Relaxed structures: C2/m TiO(001) on P63mc AlN(10-10)

4 cells of TiO(001) on 5 of AlN(10-10), with [010] along [2-423]; the film is strained by +4.5% and −3.8% in the plane and −0.1% along its normal. The learned potential PET-MAD placed the film on the substrate, for up to three pairs of terminations. DFT then relaxed up to 6 Å on each side of the interface, with the rest of the substrate held and the rest of the film rigid, and the same atoms of each slab alone.

The interface (70 Al, 70 N, 60 O and 60 Ti atoms), relaxed in r2SCAN+rVV10:
260
Lattice="-6.2031 4.9718 0 -3.1016 -9.9436 0 0 0 48" pbc="T T F"
N -6.205 -6.856 6.845
N -3.103 -6.856 6.845
N -6.205 -1.884 6.845
N -3.103 -1.884 6.845
N -6.205 3.088 6.845
Al -6.206 -5.106 7.041
Al -3.104 -5.106 7.041
Al -6.206 -0.134 7.041
Al -3.104 -0.134 7.041
Al -6.206 4.838 7.041
Al -4.653 -7.439 7.611
Al -7.755 -2.468 7.611
Al -4.653 -2.468 7.611
Al -1.552 -2.468 7.611
Al -4.653 2.504 7.611
N -7.757 -4.367 7.674
N -4.655 -4.367 7.674
N -1.553 -4.367 7.674
N -4.655 0.605 7.674
N -1.553 0.605 7.674
N -4.654 -6.879 9.484
Al -7.755 -4.994 9.52
Al -4.654 -4.994 9.52
N -7.755 -1.907 9.484
N -4.654 -1.907 9.484
N -1.552 -1.907 9.484
Al -7.755 -0.022 9.52
Al -4.654 -0.022 9.52
Al -1.552 -0.023 9.52
N -4.654 3.065 9.484
N -3.103 -9.357 10.37
Al -6.204 -7.454 10.366
Al -3.103 -7.454 10.366
N -6.205 -4.386 10.37
N -3.103 -4.386 10.37
Al -6.204 -2.482 10.366
Al -3.103 -2.482 10.366
N -6.205 0.586 10.37
N -3.103 0.586 10.37
Al -6.204 2.49 10.366
N -6.203 -6.878 12.165
N -3.102 -6.878 12.165
Al -6.203 -4.98 12.165
Al -3.102 -4.98 12.165
N -6.203 -1.906 12.165
N -3.102 -1.906 12.165
Al -6.203 -0.008 12.165
Al -3.102 -0.008 12.165
N -6.203 3.066 12.165
Al -6.203 4.963 12.165
Al -4.652 -7.466 13.06
N -7.754 -4.392 13.06
N -4.652 -4.392 13.06
N -1.551 -4.392 13.06
Al -7.754 -2.494 13.06
Al -4.652 -2.494 13.06
Al -1.551 -2.494 13.06
N -4.652 0.58 13.06
N -1.551 0.58 13.06
Al -4.652 2.478 13.06
N -4.652 -6.878 14.851
Al -7.754 -4.98 14.851
Al -4.652 -4.98 14.851
N -7.754 -1.906 14.851
N -4.652 -1.906 14.851
N -1.551 -1.906 14.851
Al -7.754 -0.008 14.851
Al -4.652 -0.008 14.851
Al -1.551 -0.008 14.851
N -4.652 3.066 14.851
N -3.102 -9.364 15.746
Al -3.102 -7.466 15.746
N -6.203 -4.392 15.746
N -3.102 -4.392 15.746
Al -6.203 -2.494 15.746
Al -3.102 -2.494 15.746
N -6.203 0.58 15.746
N -3.102 0.58 15.746
Al -6.203 2.478 15.746
Al -3.102 2.478 15.746
N -6.203 -6.878 17.537
N -3.102 -6.878 17.537
Al -6.203 -4.98 17.537
Al -3.102 -4.98 17.537
N -6.203 -1.906 17.537
N -3.102 -1.906 17.537
Al -6.203 -0.008 17.537
Al -3.102 -0.008 17.537
N -6.203 3.066 17.537
Al -6.203 4.963 17.537
Al -4.652 -7.466 18.432
N -7.754 -4.392 18.432
N -4.652 -4.392 18.432
N -1.551 -4.392 18.432
Al -7.754 -2.494 18.432
Al -4.652 -2.494 18.432
Al -1.551 -2.494 18.432
N -4.652 0.58 18.432
N -1.551 0.58 18.432
Al -4.652 2.478 18.432
N -4.654 -6.883 20.214
Al -4.659 -4.98 20.242
Al -1.558 -4.979 20.209
N -7.757 -1.911 20.208
N -4.663 -1.906 20.216
N -1.545 -1.899 20.241
Al -4.643 -0.005 20.199
Al -1.554 -0.004 20.246
N -4.663 3.069 20.241
Al -7.75 -4.986 20.25
N -6.193 0.619 21.046
Al -3.105 -7.49 21.085
N -3.096 -4.399 21.105
Al -6.214 -2.514 21.09
Al -3.107 -2.51 21.103
N -3.121 0.585 21.113
Al -3.098 2.482 21.114
N -3.092 -9.394 21.183
N -6.212 -4.396 21.175
Al -6.212 2.514 21.176
N -3.075 -6.875 22.836
Al -6.167 0.004 22.772
N -6.209 -6.833 22.884
Al -3.048 -4.982 22.92
N -6.26 -1.907 22.876
N -3.129 -1.915 22.866
Al -3.139 -0.048 22.913
Al -6.183 -4.966 23.029
Al -0.062 0.008 23.039
N -6.207 3.067 23.12
N -1.44 -4.461 23.717
Al -7.814 -2.604 23.73
Al -4.71 -2.47 23.729
N -1.663 0.722 23.715
Al -4.555 2.303 23.734
Al -4.608 -7.343 23.758
N -4.573 -4.348 23.804
N -4.713 0.464 23.832
Al -1.692 -2.595 23.954
N -7.756 -4.459 24.082
Ti -6.932 -0.72 25.258
O -5.393 -2.339 25.499
O -4.046 2.498 25.521
Ti -2.285 1.039 25.655
Ti -5.375 4.012 25.732
Ti -3.854 -3.854 25.84
O -2.439 -5.214 25.969
O -0.839 -0.145 25.994
Ti -6.818 -3.931 26.32
Ti -5.163 0.936 26.441
Ti -3.775 -6.709 26.619
O -5.154 -5.167 26.685
Ti -2.15 -1.724 26.667
O -3.521 -0.23 26.683
O -6.597 2.295 26.729
O -8.303 -2.745 26.831
Ti -6.422 -6.598 27.447
Ti -4.898 -1.647 27.418
Ti -3.247 -9.189 27.648
Ti -1.639 -4.229 27.597
O -6.107 -3.182 28.289
O -4.492 1.773 28.304
O -2.985 -5.684 28.454
Ti -4.381 -4.235 28.472
O -1.411 -0.736 28.474
Ti -2.801 0.724 28.51
Ti -5.915 3.161 28.547
Ti -7.528 -1.808 28.568
Ti -4.24 -7.178 29.319
O -5.66 -5.779 29.327
Ti -7.3 -4.695 29.309
Ti -2.666 -2.223 29.299
O -4.091 -0.823 29.322
Ti -5.735 0.263 29.3
O -8.759 -3.328 29.434
O -7.188 1.633 29.404
O -3.859 -3.601 30.286
O -6.914 -1.148 30.306
O -2.312 1.367 30.305
O -5.35 3.818 30.31
O -3.575 -6.413 31.235
O -6.677 -3.927 31.235
O -2.024 -1.441 31.235
O -5.126 1.045 31.235
Ti -5.012 -5.017 31.288
Ti -8.114 -2.531 31.288
Ti -3.461 -0.046 31.288
Ti -6.563 2.44 31.288
Ti -4.833 -7.974 32.088
Ti -7.935 -5.488 32.088
Ti -3.283 -3.002 32.088
Ti -6.384 -0.516 32.088
O -3.136 -9.01 32.224
O -6.238 -6.524 32.224
O -1.585 -4.038 32.224
O -4.687 -1.552 32.224
Ti -2.854 -5.557 33.072
Ti -5.956 -3.071 33.072
Ti -1.303 -0.585 33.072
Ti -4.405 1.901 33.072
O -4.135 -7.075 33.917
O -7.236 -4.589 33.917
O -2.584 -2.103 33.917
O -5.686 0.383 33.917
Ti -5.541 -5.624 34.056
Ti -8.643 -3.138 34.056
Ti -3.99 -0.652 34.056
Ti -7.092 1.833 34.056
O -2.138 -4.701 34.91
Ti -3.805 -3.612 34.854
O -5.24 -2.215 34.91
Ti -6.907 -1.126 34.854
O -0.587 0.271 34.91
Ti -2.255 1.36 34.854
O -3.689 2.757 34.91
Ti -5.356 3.846 34.854
O -4.988 -5.013 35.847
O -8.09 -2.527 35.847
O -3.438 -0.041 35.847
O -6.539 2.445 35.847
Ti -3.076 -8.93 36.785
O -4.718 -7.797 36.758
Ti -6.177 -6.444 36.785
O -7.819 -5.311 36.758
Ti -1.525 -3.958 36.785
O -3.167 -2.825 36.758
Ti -4.627 -1.472 36.785
O -6.268 -0.339 36.758
Ti -4.428 -4.35 37.622
Ti -7.53 -1.864 37.622
Ti -2.878 0.622 37.622
Ti -5.979 3.108 37.622
O -2.769 -5.459 37.703
O -5.871 -2.973 37.703
O -1.218 -0.487 37.703
O -4.32 1.999 37.703
Ti -4.009 -6.944 38.58
Ti -7.111 -4.459 38.58
Ti -2.458 -1.973 38.58
Ti -5.56 0.513 38.58
O -3.74 -3.506 39.464
O -6.841 -1.02 39.464
O -2.189 1.466 39.464
O -5.291 3.952 39.464
Ti -2.048 -4.576 39.682
Ti -5.15 -2.09 39.682
Ti -0.497 0.396 39.682
Ti -3.599 2.882 39.682
O -3.285 -6.078 40.354
Ti -4.991 -5.024 40.432
O -6.387 -3.592 40.354
Ti -8.093 -2.539 40.432
O -1.735 -1.106 40.354
Ti -3.44 -0.053 40.432
O -4.836 1.38 40.354
Ti -6.542 2.433 40.432
O -2.953 -8.795 41.197
O -6.055 -6.309 41.197
O -1.402 -3.823 41.197
O -4.504 -1.337 41.197

The strained slab of C2/m TiO(001) alone (60 O and 60 Ti atoms), relaxed in r2SCAN+rVV10:
120
Lattice="-6.2031 4.9718 0 -3.1016 -9.9436 0 0 0 28.8" pbc="T T F"
O -2.572 -5.154 6.655
O -5.673 -2.668 6.655
O -1.021 -0.182 6.655
O -4.123 2.304 6.655
Ti -4.072 -3.847 6.812
Ti -7.174 -1.361 6.812
Ti -2.522 1.125 6.812
Ti -5.623 3.611 6.812
Ti -3.746 -6.578 7.617
O -5.275 -5.309 7.625
Ti -6.848 -4.092 7.617
O -8.376 -2.823 7.625
Ti -2.196 -1.607 7.617
O -3.724 -0.337 7.625
Ti -5.297 0.879 7.617
O -6.826 2.149 7.625
Ti -3.4 -9.258 8.495
Ti -6.502 -6.772 8.495
Ti -1.85 -4.286 8.495
Ti -4.951 -1.8 8.495
O -3.114 -5.813 9.432
Ti -4.467 -4.328 9.424
O -6.215 -3.326 9.433
Ti -7.569 -1.842 9.423
O -1.563 -0.841 9.432
Ti -2.917 0.644 9.423
O -4.665 1.645 9.433
Ti -6.018 3.13 9.423
O -2.647 -8.361 10.305
Ti -4.37 -7.328 10.323
O -5.749 -5.875 10.305
Ti -7.472 -4.842 10.323
O -1.097 -3.389 10.305
Ti -2.82 -2.356 10.323
O -4.198 -0.904 10.305
Ti -5.921 0.13 10.323
O -3.969 -3.738 11.282
O -7.07 -1.252 11.282
O -2.419 1.235 11.282
O -5.519 3.719 11.282
O -3.695 -6.511 12.214
O -6.796 -4.025 12.214
O -2.144 -1.539 12.214
O -5.246 0.947 12.214
Ti -5.132 -5.115 12.267
Ti -8.233 -2.629 12.267
Ti -3.581 -0.144 12.267
Ti -6.683 2.342 12.267
Ti -4.953 -8.072 13.068
Ti -8.055 -5.586 13.068
Ti -3.402 -3.1 13.068
Ti -6.504 -0.614 13.068
O -3.256 -9.108 13.203
O -6.358 -6.622 13.203
O -1.705 -4.136 13.203
O -4.807 -1.65 13.203
Ti -2.974 -5.654 14.051
Ti -6.075 -3.169 14.051
Ti -1.423 -0.683 14.051
Ti -4.524 1.803 14.051
O -4.255 -7.173 14.897
O -7.356 -4.687 14.897
O -2.704 -2.201 14.897
O -5.805 0.285 14.897
Ti -5.661 -5.722 15.035
Ti -8.762 -3.236 15.035
Ti -4.11 -0.75 15.035
Ti -7.211 1.736 15.035
Ti -3.925 -3.709 15.834
Ti -7.026 -1.224 15.834
Ti -2.374 1.262 15.834
Ti -5.476 3.748 15.834
O -2.258 -4.798 15.889
O -5.359 -2.313 15.889
O -0.707 0.173 15.889
O -3.809 2.659 15.889
O -5.108 -5.111 16.826
O -8.21 -2.625 16.826
O -3.557 -0.139 16.826
O -6.659 2.347 16.826
O -4.837 -7.895 17.738
O -7.939 -5.409 17.738
O -3.286 -2.923 17.738
O -6.388 -0.437 17.738
Ti -3.196 -9.028 17.764
Ti -6.297 -6.542 17.764
Ti -1.645 -4.056 17.764
Ti -4.746 -1.57 17.764
Ti -4.548 -4.447 18.601
Ti -7.65 -1.962 18.601
Ti -2.997 0.524 18.601
Ti -6.099 3.01 18.601
O -2.889 -5.557 18.682
O -5.99 -3.071 18.682
O -1.338 -0.585 18.682
O -4.439 1.901 18.682
Ti -4.129 -7.042 19.56
Ti -7.23 -4.556 19.56
Ti -2.578 -2.071 19.56
Ti -5.679 0.415 19.56
O -3.86 -3.604 20.444
O -6.961 -1.118 20.444
O -2.309 1.368 20.444
O -5.41 3.854 20.444
Ti -2.168 -4.674 20.661
Ti -5.269 -2.188 20.661
Ti -0.617 0.298 20.661
Ti -3.719 2.784 20.661
O -3.405 -6.176 21.334
O -6.506 -3.69 21.334
O -1.854 -1.204 21.334
O -4.956 1.282 21.334
Ti -5.111 -5.122 21.412
Ti -8.212 -2.636 21.412
Ti -3.56 -0.151 21.412
Ti -6.662 2.335 21.412
O -3.073 -8.893 22.177
O -6.174 -6.407 22.177
O -1.522 -3.921 22.177
O -4.623 -1.435 22.177

The interface (70 Al, 70 N, 60 O and 60 Ti atoms), relaxed in r2SCAN+rVV10:
260
Lattice="-6.2031 4.9718 0 -3.1016 -9.9436 0 0 0 48" pbc="T T F"
N -6.205 -6.856 6.908
N -3.103 -6.856 6.908
N -6.205 -1.884 6.908
N -3.103 -1.884 6.908
N -6.205 3.088 6.908
Al -6.206 -5.106 7.104
Al -3.104 -5.106 7.104
Al -6.206 -0.134 7.104
Al -3.104 -0.134 7.104
Al -6.206 4.838 7.104
Al -4.653 -7.439 7.674
N -7.757 -4.367 7.737
N -4.655 -4.367 7.737
N -1.553 -4.367 7.737
Al -7.755 -2.468 7.674
Al -4.653 -2.468 7.674
Al -1.552 -2.468 7.674
N -4.655 0.605 7.737
N -1.553 0.605 7.737
Al -4.653 2.504 7.674
N -4.654 -6.879 9.547
N -7.755 -1.907 9.547
N -4.654 -1.907 9.547
N -1.552 -1.907 9.547
N -4.654 3.065 9.547
Al -7.755 -4.994 9.584
Al -4.654 -4.994 9.584
Al -7.755 -0.022 9.584
Al -4.654 -0.022 9.584
Al -1.552 -0.023 9.584
N -3.103 -9.357 10.434
Al -6.204 -7.454 10.43
Al -3.103 -7.454 10.43
N -6.205 -4.386 10.434
N -3.103 -4.386 10.434
Al -6.204 -2.482 10.43
Al -3.103 -2.482 10.43
N -6.205 0.586 10.434
N -3.103 0.586 10.434
Al -6.204 2.49 10.43
N -6.203 -6.878 12.228
N -3.102 -6.878 12.228
Al -6.203 -4.98 12.228
Al -3.102 -4.98 12.228
N -6.203 -1.906 12.228
N -3.102 -1.906 12.228
Al -6.203 -0.008 12.228
Al -3.102 -0.008 12.228
N -6.203 3.066 12.228
Al -6.203 4.963 12.228
Al -4.652 -7.466 13.124
N -7.754 -4.392 13.124
N -4.652 -4.392 13.124
N -1.551 -4.392 13.124
Al -7.754 -2.494 13.124
Al -4.652 -2.494 13.124
Al -1.551 -2.494 13.124
N -4.652 0.58 13.124
N -1.551 0.58 13.124
Al -4.652 2.478 13.124
N -4.652 -6.878 14.914
Al -7.754 -4.98 14.914
Al -4.652 -4.98 14.914
N -7.754 -1.906 14.914
N -4.652 -1.906 14.914
N -1.551 -1.906 14.914
Al -7.754 -0.008 14.914
Al -4.652 -0.008 14.914
Al -1.551 -0.008 14.914
N -4.652 3.066 14.914
N -3.102 -9.364 15.81
Al -3.102 -7.466 15.81
N -6.203 -4.392 15.81
N -3.102 -4.392 15.81
Al -6.203 -2.494 15.81
Al -3.102 -2.494 15.81
N -6.203 0.58 15.81
N -3.102 0.58 15.81
Al -6.203 2.478 15.81
Al -3.102 2.478 15.81
N -6.203 -6.878 17.601
N -3.102 -6.878 17.601
Al -6.203 -4.98 17.601
Al -3.102 -4.98 17.601
N -6.203 -1.906 17.601
N -3.102 -1.906 17.601
Al -6.203 -0.008 17.601
Al -3.102 -0.008 17.601
N -6.203 3.066 17.601
Al -6.203 4.963 17.601
Al -4.652 -7.466 18.496
N -7.754 -4.392 18.496
N -4.652 -4.392 18.496
N -1.551 -4.392 18.496
Al -7.754 -2.494 18.496
Al -4.652 -2.494 18.496
Al -1.551 -2.494 18.496
N -4.652 0.58 18.496
N -1.551 0.58 18.496
Al -4.652 2.478 18.496
N -4.639 -6.888 20.278
Al -7.77 -4.981 20.278
Al -4.635 -4.991 20.261
Al -1.564 -4.964 20.312
N -7.77 -1.895 20.283
N -4.652 -1.89 20.271
N -1.55 -1.916 20.306
Al -4.653 0.003 20.298
Al -1.546 -0.018 20.299
N -4.651 3.064 20.308
N -6.195 -4.37 21.079
Al -6.206 -2.473 21.143
N -3.103 -9.379 21.218
Al -3.101 -7.472 21.199
N -3.133 -4.398 21.216
Al -3.123 -2.498 21.183
N -6.202 0.601 21.19
N -3.091 0.561 21.204
Al -3.078 2.446 21.161
Al -6.203 2.485 21.224
Al -6.162 -4.987 22.802
N -6.093 -6.881 22.922
N -6.211 -1.843 22.902
N -3.122 -6.889 23.015
N -3.133 -1.913 22.977
Al -6.237 0.033 23
Al -3.05 -0.017 23.018
Al -9.29 -4.979 23.055
Al -3.175 -4.978 23.059
N -6.224 3.058 23.086
N -7.644 -4.321 23.733
Al -7.72 -2.464 23.802
Al -4.709 -2.41 23.835
N -4.613 0.753 23.843
Al -4.558 2.661 23.846
Al -4.611 -7.612 23.9
N -1.596 -4.501 23.865
N -4.813 -4.304 23.9
Al -1.637 -2.675 23.858
N -1.526 0.454 23.993
O -7.143 -6.235 25.287
O -5.082 -1.427 25.333
Ti -6.379 -4.443 25.372
O -4.207 -7.254 25.601
O -2.159 -2.362 25.575
O -7.471 -2.524 25.71
Ti -4.653 0.42 25.743
Ti -1.408 -0.764 26.132
Ti -2.881 -6.061 26.279
O -5.569 1.966 26.371
O -4.31 -4.697 26.509
O -2.933 0.324 26.52
Ti -6.205 -1.428 26.958
Ti -7.731 -6.223 27.096
O -3.089 -9.744 27.152
Ti -2.875 -3.237 27.212
O -7.717 0.101 27.23
Ti -4.485 -8.145 27.315
O -6.153 -7.158 27.588
O -4.503 -2.213 27.593
Ti -7.884 -3.428 27.964
Ti -5.015 -5.559 28.122
Ti -6.39 1.496 28.083
Ti -3.401 -0.711 28.282
Ti -2.315 -5.804 29.005
O -3.625 -4.259 29.042
O -6.781 -1.854 29.001
Ti -0.771 -0.81 29.031
O -5.276 3.092 29.022
O -2.083 0.74 29.06
Ti -5.325 -3.167 29.232
Ti -3.784 1.802 29.276
O -8.76 -4.229 29.925
O -7.216 0.715 29.946
Ti -3.958 -7.749 29.969
Ti -7.11 -5.294 29.977
Ti -2.391 -2.791 29.96
Ti -5.545 -0.314 29.99
O -5.611 -6.594 30.065
O -4.053 -1.655 30.078
O -2.813 -6.37 30.938
O -5.915 -3.884 30.938
O -1.262 -1.398 30.938
O -4.364 1.088 30.938
O -4.615 -8.545 31.878
O -7.717 -6.059 31.878
Ti -1.627 -4.968 31.931
O -3.064 -3.573 31.878
Ti -4.729 -2.482 31.931
O -6.166 -1.087 31.878
Ti -0.076 0.004 31.931
Ti -3.178 2.49 31.931
Ti -3.357 -6.984 32.731
Ti -6.458 -4.498 32.731
Ti -1.806 -2.012 32.731
Ti -4.907 0.474 32.731
O -5.054 -5.947 32.867
O -8.155 -3.461 32.867
O -3.503 -0.976 32.867
O -6.605 1.51 32.867
Ti -3.785 -4.429 33.715
Ti -6.887 -1.943 33.715
Ti -2.234 0.543 33.715
Ti -5.336 3.029 33.715
O -4.055 -7.883 34.561
O -7.157 -5.397 34.561
O -2.504 -2.911 34.561
O -5.606 -0.425 34.561
Ti -5.751 -6.847 34.699
Ti -8.852 -4.361 34.699
Ti -4.2 -1.875 34.699
Ti -7.302 0.611 34.699
Ti -2.834 -6.374 35.497
Ti -5.936 -3.888 35.497
Ti -1.283 -1.402 35.497
Ti -4.385 1.084 35.497
O -4.501 -5.285 35.553
O -7.603 -2.799 35.553
O -2.95 -0.313 35.553
O -6.052 2.173 35.553
O -1.658 -4.982 36.485
O -4.759 -2.496 36.485
O -0.107 -0.01 36.485
O -3.209 2.476 36.485
O -3.485 -7.177 37.389
Ti -5.117 -6.033 37.412
O -6.586 -4.691 37.389
Ti -8.219 -3.547 37.412
O -1.934 -2.206 37.389
Ti -3.566 -1.062 37.412
O -5.036 0.28 37.389
Ti -6.668 1.424 37.412
Ti -2.235 -5.669 38.297
O -3.846 -4.501 38.275
Ti -5.336 -3.183 38.297
O -6.948 -2.015 38.275
Ti -0.684 -0.697 38.297
O -2.296 0.471 38.275
Ti -3.786 1.789 38.297
O -5.397 2.957 38.275
Ti -4.153 -7.975 39.29
Ti -7.255 -5.489 39.29
Ti -2.602 -3.003 39.29
Ti -5.704 -0.517 39.29
Ti -4.442 -5.22 40.102
Ti -7.544 -2.734 40.102
Ti -2.892 -0.248 40.102
Ti -5.993 2.238 40.102
O -2.932 -6.514 40.184
O -6.034 -4.028 40.184
O -1.381 -1.542 40.184
O -4.483 0.944 40.184
Ti -1.751 -5.075 40.93
Ti -4.852 -2.59 40.93
Ti -0.2 -0.104 40.93
Ti -3.301 2.382 40.93
O -3.288 -3.817 41.144
O -6.39 -1.332 41.144
O -1.737 1.154 41.144
O -4.839 3.64 41.144

The strained slab of C2/m TiO(001) alone (60 O and 60 Ti atoms), relaxed in r2SCAN+rVV10:
120
Lattice="-6.2031 4.9718 0 -3.1016 -9.9436 0 0 0 28.8" pbc="T T F"
O -3.715 -7.667 6.679
O -6.816 -5.181 6.68
O -2.164 -2.695 6.68
O -5.265 -0.209 6.68
Ti -2.634 -6.369 7.398
O -4.069 -4.976 7.45
Ti -5.735 -3.883 7.398
O -7.17 -2.49 7.45
Ti -1.082 -1.397 7.398
O -2.518 -0.004 7.45
Ti -4.184 1.089 7.399
O -5.619 2.482 7.45
Ti -4.395 -8.46 8.141
Ti -7.497 -5.974 8.14
Ti -2.845 -3.489 8.14
Ti -5.947 -1.003 8.14
O -6.093 -7.397 8.377
O -9.194 -4.911 8.377
O -4.542 -2.426 8.377
O -7.644 0.06 8.377
Ti -4.811 -5.863 9.224
Ti -7.913 -3.377 9.224
Ti -3.26 -0.891 9.224
Ti -6.362 1.595 9.224
O -3.548 -4.346 10.059
O -6.649 -1.86 10.059
O -1.997 0.626 10.059
O -5.098 3.112 10.059
Ti -2.173 -5.804 10.19
Ti -5.274 -3.318 10.19
Ti -0.622 -0.832 10.189
Ti -3.724 1.654 10.189
Ti -3.867 -7.827 11.001
O -5.563 -6.763 11.034
Ti -6.969 -5.341 11.001
O -8.664 -4.277 11.034
Ti -2.316 -2.855 11.001
O -4.012 -1.791 11.034
Ti -5.418 -0.369 11.001
O -7.113 0.695 11.034
O -2.718 -6.446 11.972
O -5.819 -3.961 11.972
O -1.167 -1.475 11.972
O -4.269 1.011 11.972
O -4.52 -8.621 12.912
O -7.621 -6.135 12.912
O -2.969 -3.649 12.912
O -6.071 -1.163 12.912
Ti -4.633 -2.559 12.964
Ti -7.735 -0.073 12.964
Ti -3.083 2.413 12.964
Ti -6.184 4.899 12.964
Ti -3.261 -7.06 13.765
Ti -6.363 -4.574 13.765
Ti -1.711 -2.088 13.765
Ti -4.812 0.398 13.765
O -4.958 -6.024 13.901
O -8.06 -3.538 13.901
O -3.408 -1.052 13.901
O -6.509 1.434 13.901
Ti -3.69 -4.506 14.749
Ti -6.792 -2.02 14.749
Ti -2.139 0.466 14.749
Ti -5.241 2.952 14.749
O -3.96 -7.959 15.594
O -7.062 -5.473 15.594
O -2.409 -2.987 15.594
O -5.511 -0.502 15.594
Ti -5.655 -6.924 15.732
Ti -8.757 -4.438 15.732
Ti -4.105 -1.952 15.732
Ti -7.206 0.534 15.732
Ti -2.739 -6.451 16.531
Ti -5.84 -3.965 16.531
Ti -1.188 -1.479 16.531
Ti -4.29 1.007 16.531
O -4.406 -5.362 16.586
O -7.508 -2.876 16.586
O -2.855 -0.39 16.586
O -5.957 2.096 16.586
O -4.664 -2.573 17.518
O -7.766 -0.087 17.518
O -3.113 2.399 17.518
O -6.215 4.885 17.518
O -3.39 -7.254 18.422
Ti -5.022 -6.11 18.446
O -6.491 -4.768 18.422
Ti -8.123 -3.624 18.446
O -1.839 -2.282 18.422
Ti -3.471 -1.138 18.446
O -4.94 0.204 18.422
Ti -6.573 1.348 18.446
Ti -2.14 -5.746 19.33
O -3.751 -4.578 19.309
Ti -5.241 -3.26 19.33
O -6.853 -2.092 19.309
Ti -0.589 -0.774 19.33
O -2.2 0.394 19.309
Ti -3.69 1.712 19.33
O -5.302 2.88 19.309
Ti -4.058 -8.051 20.324
Ti -7.159 -5.565 20.324
Ti -2.507 -3.079 20.324
Ti -5.609 -0.593 20.324
Ti -4.347 -5.296 21.136
Ti -7.449 -2.81 21.136
Ti -2.796 -0.324 21.136
Ti -5.898 2.162 21.136
O -2.837 -6.591 21.218
O -5.938 -4.105 21.218
O -1.286 -1.619 21.218
O -4.388 0.867 21.218
Ti -1.655 -5.152 21.964
Ti -4.757 -2.666 21.964
Ti -0.104 -0.18 21.964
Ti -3.206 2.306 21.964
O -3.193 -3.894 22.178
O -6.294 -1.408 22.178
O -1.642 1.078 22.178
O -4.744 3.564 22.178
